Relaxed structures: amorphous B32Cu31Zr19Nb18

A learned potential made each cell by melting and quenching, and DFT then relaxed it at 0 K.

A cell of the glass, with its volume free (B31Cu31Nb18Zr19), relaxed in r2SCAN:
99
Lattice="10.9366 0 0 0 10.9366 0 0 0 10.9366" pbc="T T T"
Cu 1.261 7.638 0.025
Nb 9.881 5.992 0.122
Cu 3.445 6.897 0.231
Cu 5.694 7.482 0.388
Cu 4.805 1.53 0.492
Cu 7.153 5.338 0.479
Zr 10.932 9.987 0.514
Cu 2.599 2.828 0.861
Nb 8.397 2.834 0.983
Zr 5.044 4.073 1.458
Zr 3.619 10.26 1.53
Nb 0.069 3.842 1.612
Cu 6.332 9.57 1.59
Cu 8.53 10.73 1.597
Cu 1.539 0.974 1.811
Cu 10.243 7.903 2.016
Zr 1.835 5.94 2.202
Cu 6.369 1.095 2.337
Cu 10.183 1.471 2.313
B 7.222 4.422 2.451
Cu 1.751 8.614 2.535
B 10.234 5.865 2.638
Nb 7.905 6.562 2.604
B 2.27 3.659 2.794
Zr 4.612 7.369 2.819
B 6.872 2.942 3.153
B 3.675 4.48 3.328
B 2.291 0.076 3.439
Zr 3.879 1.983 3.493
Cu 8.365 1.314 3.835
Cu 1.026 2.356 3.842
Nb 9.109 4.051 3.756
Zr 10.805 10.246 3.763
Cu 5.166 10.534 3.842
Zr 7.66 9.446 3.958
B 2.514 7.326 4.065
B 3.416 5.854 4.233
B 6.405 7.308 4.261
Cu 0.596 4.677 4.358
Zr 5.784 4.796 4.529
B 10.209 1.579 4.647
Nb 0.018 7.25 4.554
B 5.367 8.685 4.673
Cu 6.258 1.809 4.857
Zr 2.96 9.48 5.029
B 1.967 6.124 5.147
Nb 8.334 6.653 5.352
B 9.459 8.868 5.453
Nb 2.948 3.998 5.589
B 6.54 8.088 5.765
Zr 1.431 0.771 5.937
B 10.019 5.193 5.873
B 0.166 9.309 6.013
Cu 4.161 1.187 6.076
Zr 4.128 7.116 6.106
Nb 8.019 3.609 6.23
Nb 10.642 2.995 6.403
Zr 9.388 0.084 6.54
B 7.882 8.847 6.501
Cu 1.564 7.9 6.729
Nb 5.586 9.844 6.694
B 4.704 5.102 6.928
Cu 6.998 1.09 6.999
Nb 1.106 5.366 7.105
Zr 5.439 3.079 7.463
Nb 6.787 6.37 7.467
Zr 9.801 7.769 7.56
B 3.318 8.865 7.593
B 3.321 4.575 7.903
B 10.9 1.382 8.15
Nb 2.169 2.417 8.062
Cu 3.497 10.857 8.08
Nb 9.553 5.034 8.279
B 7.361 4.329 8.525
Zr 1.016 9.947 8.479
B 0.02 3.167 8.717
Cu 2.635 7.002 8.728
Cu 5.017 8.196 8.743
Nb 7.599 10.1 8.661
Nb 8.706 2.239 8.852
Cu 5.395 0.952 9.03
B 9.918 0.223 9.196
B 0.412 6.698 9.162
B 9.72 9.455 9.254
Zr 5.039 5.536 9.453
B 7.769 5.849 9.518
Cu 3.928 3.073 9.795
B 10.596 8.134 9.797
Zr 1.583 4.695 10.01
Cu 3.102 9.109 9.992
Cu 6.383 3.152 10.092
B 8.343 4.235 10.088
B 10.075 3.753 10.24
Cu 2.694 0.706 10.305
Cu 5.415 9.868 10.331
Nb 0.236 1.751 10.509
B 9.056 0.723 10.648
Zr 8.103 8.162 10.633
Cu 7.024 0.748 10.847

A cell of the glass, with its volume free (B33Cu31Nb18Zr19), relaxed in r2SCAN:
101
Lattice="10.9834 0 0 0 10.9834 0 0 0 10.9834" pbc="T T T"
B 5.68 2.679 0.091
Nb 3.77 10.039 0.197
B 2.731 4.336 0.349
B 5.932 9.116 0.825
Cu 8.572 5.73 0.884
Cu 6.273 5.667 1.105
B 10.627 6.273 1.123
B 2.194 0.369 1.318
B 6.346 3.736 1.265
Zr 4.204 7.229 1.325
Zr 1.315 2.573 1.525
Cu 10.262 4.161 1.517
Nb 9.412 1.197 1.602
Nb 9.986 9.267 1.823
Cu 7.344 10.416 1.851
Nb 4.171 3.904 2.073
B 0.522 0.266 2.244
B 0.286 7.463 2.193
Nb 7.285 7.862 2.324
Cu 3.66 0.856 2.449
Zr 6.116 1.707 2.387
Cu 8.184 3.554 2.496
Zr 1.756 5.658 2.488
Zr 1.971 9.318 2.592
Nb 5.002 9.616 3.109
B 10.935 1.56 3.261
B 4.153 5.925 3.418
Nb 9.353 6.208 3.358
B 2.321 3.393 3.467
B 5.356 7.278 3.532
Nb 6.363 5.069 3.62
B 3.758 2.416 3.713
B 8.943 8.618 3.929
Cu 9.129 1.866 4.199
B 5.215 3.114 4.255
Zr 0.075 3.744 4.33
Nb 10.471 10.574 4.36
Nb 1.92 1.261 4.549
B 8.432 4.146 4.5
Nb 0.245 7.927 4.487
Zr 7.398 10.541 4.474
Nb 3.276 7.723 4.595
Cu 7.056 2.431 4.743
B 3.222 10.196 4.818
B 5.012 6.273 4.983
B 1.573 9.83 5.108
Zr 3.457 4.36 5.208
B 8.037 5.602 5.312
Nb 6.956 7.643 5.269
Nb 4.672 1.166 5.519
Cu 1.195 5.765 5.53
B 9.043 9.048 5.61
Cu 4.897 9.486 5.823
Cu 9.5 6.94 6.192
B 6.788 1.295 6.404
Cu 10.462 1.993 6.387
Zr 6.311 4.211 6.443
B 4.419 7.109 6.394
B 2.893 2.217 6.459
Cu 9.173 4.22 6.464
Cu 8.974 0.069 6.591
B 0.543 7.213 6.785
Cu 10.845 9.345 6.8
Cu 6.561 10.443 7.232
Zr 2.476 8.719 7.29
Cu 8.2 2.261 7.424
Cu 10.836 5.387 7.639
Cu 7.612 6.277 7.561
Zr 1.387 0.571 7.69
Nb 1.512 3.382 7.699
B 3.645 1.667 7.845
Cu 5.568 8.318 7.789
Cu 4.109 3.66 7.894
Zr 2.501 6.015 7.952
Cu 5.213 6.002 7.987
Zr 8.503 8.797 8.125
Cu 3.97 10.699 8.505
Cu 10.876 7.542 8.642
Zr 5.928 1.703 8.724
Cu 10.015 3.225 8.664
B 0.447 9.586 8.965
Cu 9.081 5.614 9.282
Zr 9.308 0.609 9.388
B 2.156 9.849 9.425
B 2.745 4.339 9.586
Cu 3.938 7.645 9.627
B 0.664 2.113 9.657
Cu 6.016 9.901 9.659
Zr 6.702 7.268 10.112
Nb 4.906 4.667 10.184
B 10.183 9.302 10.177
Zr 3.208 2.045 10.276
Nb 0.621 4.709 10.309
B 2.74 5.883 10.463
Zr 8.049 3.375 10.597
Cu 9.506 7.485 10.728
Nb 0.703 0.068 10.824
B 10.407 2.367 10.821
Cu 8.13 9.541 10.831
Zr 1.312 7.856 10.856
Cu 6.973 0.856 10.951

A cell of the glass, with its volume free (B31Cu31Nb18Zr19), relaxed in r2SCAN:
99
Lattice="10.9398 0 0 0 10.9398 0 0 0 10.9398" pbc="T T T"
Cu 9.442 5.054 0.218
Cu 3.206 9.456 0.412
Nb 3.542 3.741 0.499
B 8.993 9.655 0.717
Cu 8.345 2.456 0.79
Cu 7.186 4.665 0.897
Cu 5.624 8.826 0.889
Zr 4.036 6.745 0.957
B 9.542 0.489 1.108
Cu 5.151 1.537 1.117
Nb 2.526 1.022 1.326
B 10.019 8.399 1.302
B 10.123 6.659 1.43
B 5.295 4.851 1.64
Zr 7.81 7.702 1.843
Zr 1.282 7.876 1.772
B 4.63 10.47 1.77
Zr 7.161 0.019 1.873
B 0.203 0.805 1.871
B 2.11 5.531 2.217
B 1.099 10.258 2.279
B 3.934 2.593 2.36
B 0.384 5.705 2.358
Nb 0.971 3.402 2.478
Zr 9.159 4.661 2.823
Zr 6.515 3.029 2.964
Cu 2.961 9.722 2.961
Nb 9.421 1.824 3.123
Cu 6.1 6.039 3.07
Nb 9.777 9.97 3.067
B 2.75 2.317 3.527
Cu 10.112 7.149 3.528
Cu 3.2 7.187 3.616
Nb 4.502 0.867 3.697
Zr 3.905 4.459 3.741
Zr 5.327 8.858 3.758
B 7.669 9.407 3.799
Nb 1.247 0.74 4.019
B 1.748 3.289 4.561
Nb 1.063 8.862 4.714
Zr 1.249 5.755 4.76
Nb 7.458 0.786 4.943
B 8.494 3.137 4.895
Cu 6.961 4.75 4.987
Cu 10.651 2.921 5.058
B 3.153 10.316 5.088
B 8.607 9.732 5.245
Zr 7.878 7.321 5.282
Cu 9.668 5.134 5.42
Cu 5.157 6.441 5.385
B 6.877 9.564 5.388
Cu 5.26 2.67 5.638
B 10.363 7.17 5.693
Nb 2.74 1.737 5.9
Nb 10.262 0.284 6
B 7.229 3.031 6.056
B 9.899 8.865 6.073
Nb 3.376 8.092 6.207
B 5.833 8.506 6.195
Cu 3.505 4.418 6.372
Nb 5.06 10.79 6.441
Cu 1.081 3.791 6.694
Cu 0.805 7.736 7.097
Nb 1.781 10.291 7.054
Cu 8.318 4.502 7.193
B 6.408 2.142 7.266
B 6.348 7.344 7.329
B 9.489 7.632 7.328
Nb 8.737 1.961 7.498
Zr 5.833 4.902 7.621
Cu 2.133 5.864 7.578
Zr 7.808 9.532 7.586
B 7.979 6.923 7.884
Nb 10.427 5.605 8.021
Cu 0.939 1.68 8.071
Zr 4.092 2.305 8.173
Cu 10.475 9.417 8.233
B 6.755 0.855 8.297
Cu 3.85 9.489 8.39
B 10.275 0.438 8.452
Cu 4.688 7.255 8.655
Cu 1.729 3.776 8.971
Cu 3.473 5.369 9.389
Cu 7.844 5.483 9.433
Zr 2.032 7.865 9.436
Cu 2.618 0.229 9.534
Cu 9.04 3.457 9.462
Cu 6.769 7.68 9.758
Nb 8.493 0.358 9.922
Nb 6.367 2.644 9.893
Zr 9.558 7.678 10.002
Zr 5.449 10.659 10.007
B 2.423 2.168 10.096
Cu 5.608 5.29 10.294
B 4.063 1.734 10.39
Zr 0.086 2.297 10.771
B 7.496 9.357 10.797
Zr 0.354 10.2 10.84
Zr 1.041 5.418 10.906

A cell of the glass, with its volume free (B33Cu31Nb18Zr19), relaxed in r2SCAN:
101
Lattice="10.9786 0 0 0 10.9786 0 0 0 10.9786" pbc="T T T"
B 2.55 6.074 0.075
B 7.164 7.964 0.224
Zr 5.335 5.574 0.293
Zr 9.352 1.447 0.469
Cu 1.1 1.495 0.511
Zr 0.468 4.512 0.456
B 1.166 8.578 0.722
Nb 3.424 8.103 0.77
Cu 8.542 9.739 0.819
Zr 5.778 10.183 0.848
B 8.705 3.874 0.93
B 1.356 6.864 1.12
Nb 3.512 2.752 1.194
B 7.355 4.897 1.241
B 5.789 7.689 1.304
Nb 10.098 7.694 1.304
B 7.308 6.629 1.389
Cu 0.102 10.307 1.383
B 4.836 1.148 2.083
Zr 6.741 2.577 2.053
Zr 2.675 0.099 2.359
B 0.444 6.071 2.404
Zr 2.771 5.309 2.53
Cu 8.083 0.192 2.626
Cu 9.207 2.738 2.791
Cu 0.16 1.365 2.937
Zr 9.014 5.545 2.86
B 4.116 9.133 2.939
Cu 0.4 3.951 2.986
B 2.05 2.721 3.068
Cu 5.743 4.89 3.097
Cu 4.657 7.143 3.102
Zr 1.367 8.262 3.138
Zr 7.311 8.338 3.124
Cu 9.811 9.643 3.418
Nb 5.633 10.81 3.704
B 0.769 10.57 3.773
Nb 4.237 2.581 3.884
B 9.673 7.768 4.349
Cu 7.258 3.402 4.512
Cu 0.434 6.11 4.575
B 8.309 6.869 4.738
Cu 1.771 1.334 4.774
Cu 2.76 9.936 4.834
B 6.208 1.637 4.918
Cu 1.899 3.942 4.904
B 8.227 5.103 4.943
Cu 4.097 5.088 5.036
Nb 8.455 0.811 5.086
Cu 4.884 8.613 5.052
Zr 10.047 3.41 5.244
Cu 2.678 7.142 5.209
Nb 6.369 6.201 5.626
Cu 4.324 0.659 5.793
Zr 0.015 9.439 5.815
Nb 7.959 8.819 6.073
B 7.796 4.309 6.371
B 0.401 4.982 6.353
Cu 3.04 2.623 6.615
Nb 5.584 3.194 6.557
Nb 9.292 6.065 6.605
B 4.157 6.853 6.638
Cu 0.123 1.402 6.794
Nb 6.806 0.492 6.908
B 0.978 3.389 6.851
Cu 0.746 7.028 6.994
Cu 2.321 0.403 7.086
Nb 2.565 5.102 7.271
B 4.855 5.455 7.311
Zr 2.855 8.797 7.399
Nb 5.707 8.223 7.616
Cu 9.388 10.736 7.588
B 0.683 10.569 7.917
Zr 8.828 2.639 8.011
B 7.712 7.268 7.993
Cu 9.712 8.044 8.181
Nb 6.852 5.113 8.331
B 0.584 8.917 8.268
Zr 4.708 0.48 8.514
B 6.359 2.46 8.612
Nb 10.874 4.733 8.591
Zr 1.918 2.557 9.15
Nb 4.45 3.804 9.091
Nb 3.952 6.769 9.141
Cu 10.747 0.769 9.315
Zr 7.643 9.399 9.302
B 2.169 5.094 9.541
B 6.643 7.146 9.496
Cu 7.386 0.953 9.696
Nb 0.955 7.153 9.717
B 4.379 9.212 9.668
B 10.665 2.718 9.903
Zr 1.96 10.094 9.991
Cu 10.318 9.33 10.144
B 9.416 3.71 10.329
Zr 8.713 6.13 10.344
Cu 7.314 3.524 10.358
B 5.473 8.09 10.45
Cu 5.552 2.009 10.715
Cu 3.668 0.661 10.911
B 2.974 4.44 10.924

A cell of the glass, with its volume free (B31Cu31Nb18Zr19), relaxed in r2SCAN:
99
Lattice="10.9438 0 0 0 10.9438 0 0 0 10.9438" pbc="T T T"
Zr 9.322 1.339 0.008
Nb 3.13 3.087 0.169
Cu 5.572 7.141 0.29
B 3.576 7.984 0.281
Cu 6.809 0.043 0.523
Cu 8.419 3.875 0.459
Cu 9.647 7.974 0.722
Cu 7.351 8.649 0.703
Cu 7.751 6.172 0.785
Cu 4.995 9.416 0.761
Nb 0.305 3.868 0.894
Cu 5.575 4.799 0.861
Zr 1.222 7.119 0.961
B 9.884 10.207 0.973
Cu 4.014 0.753 1.13
B 2.423 5.016 1.345
Nb 2.63 9.605 1.705
Zr 0.905 0.95 1.789
Cu 3.661 6.827 1.889
B 0.079 9.333 1.9
Cu 5.141 2.594 2.148
Cu 9.68 5.646 2.126
B 2.159 3.574 2.244
Cu 7.047 1.276 2.697
Cu 6.013 6.853 2.732
Cu 8.207 7.756 2.786
Cu 6.314 9.505 2.79
Zr 9.616 2.636 2.86
Zr 7.232 4.198 3.05
Cu 2.985 1.974 3.191
Zr 4.159 4.705 3.247
Cu 10.572 7.632 3.183
Zr 9.041 10.391 3.199
B 1.002 3.075 3.409
Nb 1.356 5.414 3.528
Cu 4.654 0.121 3.572
Cu 0.785 9.736 3.823
B 2.517 10.784 3.926
Zr 3.747 8.239 4.24
B 6.821 10.853 4.318
Cu 8.264 6.196 4.53
B 10.941 3.746 4.678
Nb 0.453 1.322 4.928
B 9.159 3.898 4.877
Cu 5.807 5.804 4.92
Cu 1.199 7.697 5.001
Nb 5.361 2.649 5.056
B 3.068 5.916 5.12
Nb 6.873 8.322 5.187
Cu 9.558 8.649 5.177
Nb 8.033 1.744 5.274
Cu 3.254 1.139 5.373
Nb 2.233 3.635 5.555
B 7.886 10.307 5.588
Nb 10.331 5.718 5.757
B 4.265 6.738 5.996
Zr 5.434 10.623 6.339
Nb 7.328 4.36 6.353
B 5.02 8.206 6.401
Zr 1.956 10.154 6.515
B 1.903 1.782 6.907
Nb 10.357 3.181 6.938
B 5.967 6.677 6.97
Cu 10.927 8.249 7.048
B 6.496 2.067 7.099
Nb 4.382 4.798 7.056
Nb 9.248 0.342 7.179
Zr 1.983 6.573 7.219
B 7.581 9.67 7.233
B 0.524 0.991 7.443
B 3.858 8.859 7.406
Zr 8.454 7.313 7.518
B 8.908 4.97 7.722
Nb 4.119 1.847 7.837
B 4.32 7.107 7.827
B 5.954 3.363 8.159
B 3.796 10.339 8.231
Cu 0.202 10.135 8.504
Cu 6.87 0.441 8.642
Nb 8.302 2.792 8.612
Zr 1.796 3.737 8.672
Zr 5.937 8.595 8.783
B 10.787 1.724 8.878
B 4.528 3.798 9.128
Zr 6.694 5.412 9.172
Nb 2.639 8.589 9.341
Cu 0.065 7.898 9.376
B 1.469 6.305 9.533
Zr 2.11 0.562 9.604
B 10.445 3.226 9.626
Zr 8.785 9.67 9.619
Zr 9.995 5.578 9.702
Cu 4.787 0.068 9.893
Nb 3.685 5.92 9.942
B 8.111 7.395 10.02
B 0.667 2.195 10.41
Zr 6.104 2.473 10.513
B 1.735 5.108 10.707
Cu 0.577 9.698 10.861

A cell of the glass, with its volume free (B33Cu31Nb18Zr19), relaxed in r2SCAN:
101
Lattice="10.9985 0 0 0 10.9985 0 0 0 10.9985" pbc="T T T"
Cu 8.086 0.195 0.04
Zr 10.338 4.387 0.008
Nb 3.587 2.54 0.086
Nb 6.06 8.425 0.342
Cu 10.087 1.535 0.409
B 5.884 3.328 0.555
Cu 2.073 9.122 0.688
B 1.464 3.131 0.819
Zr 7.315 5.426 0.777
Cu 4.138 10.531 0.909
B 9.843 6.702 0.988
Cu 8.499 8.62 1.228
Nb 1.438 0.608 1.252
Cu 5.665 1.449 1.358
Zr 1.428 5.989 1.432
Cu 3.79 7.831 1.565
Cu 6.777 10.463 1.844
B 0.502 9.717 2.104
B 3.585 1.268 2.193
B 2.386 2.602 2.174
Zr 7.865 2.705 2.153
B 10.013 5.501 2.267
Zr 10.924 3.092 2.713
Cu 5.874 7.069 2.66
Zr 9.517 10.949 2.698
Zr 4.632 3.543 2.778
Cu 8.321 6.822 2.818
Nb 10.74 7.749 2.925
Cu 3.822 6.03 3.008
Cu 2.26 9.079 3.081
B 3.423 10.755 3.076
Cu 4.777 9.135 3.399
Cu 6.648 5.055 3.514
Cu 7.296 8.887 3.467
Cu 2.117 4.355 3.593
B 0.219 5.461 3.646
Nb 5.43 0.694 3.849
B 7.944 1.249 4.098
Zr 2.332 1.507 4.37
B 9.107 2.568 4.357
B 7.753 10.594 4.413
Nb 9.024 4.922 4.483
Cu 0.611 10.014 4.49
Nb 1.928 6.932 4.63
B 4.535 2.593 4.946
Cu 7.217 7.01 4.981
Nb 6.811 2.931 5.097
Zr 9.372 8.748 5.389
B 7.015 0.707 5.52
Nb 0.315 3.642 5.458
Zr 4.782 6.137 5.609
Cu 3.097 3.896 5.723
Zr 3.416 9.786 5.723
Nb 9.456 0.648 5.813
Cu 10.698 6.456 5.791
Zr 6.449 9.522 6.165
B 5.024 3.657 6.294
B 8.635 6.466 6.34
Cu 7.112 5.029 6.533
B 3.13 7.598 6.528
Cu 0.936 0.103 6.746
Nb 4.668 1.269 6.797
Nb 8.949 2.969 6.92
Cu 2.11 2.109 7.117
Zr 1.8 5.762 7.314
Nb 1.122 8.505 7.308
B 10.976 2.013 7.389
B 8.577 10.093 7.43
Cu 7.278 0.839 7.551
Cu 7.183 7.194 7.615
B 10.255 9.864 7.571
B 0.415 3.67 7.704
Cu 6.294 3.112 7.836
Nb 9.531 5.258 8.047
Cu 9.499 7.958 8.016
B 5.053 10.133 8.093
Nb 4.607 7.87 8.344
Zr 3.715 3.975 8.445
B 0.438 10.282 8.717
B 3.368 1.734 8.816
B 10.124 2.999 8.819
Nb 9.602 0.681 8.863
Cu 6.393 5.273 8.892
B 0.898 4.504 9.123
Nb 7.251 9.41 9.17
Zr 2.775 10.481 9.225
Nb 1.169 2.171 9.57
Cu 0.113 6.655 9.573
Zr 5.618 1.079 9.711
B 6.524 7.069 9.697
Cu 2.278 7.656 9.749
B 1.963 5.692 9.822
B 4.985 9.707 9.775
Zr 7.954 3.009 9.935
B 5.534 3.76 9.985
Cu 8.654 7.004 10.126
B 0.5 0.131 10.181
B 1.94 4.204 10.584
B 3.891 8.607 10.586
Zr 4.31 5.853 10.815
Zr 10.637 8.982 10.81
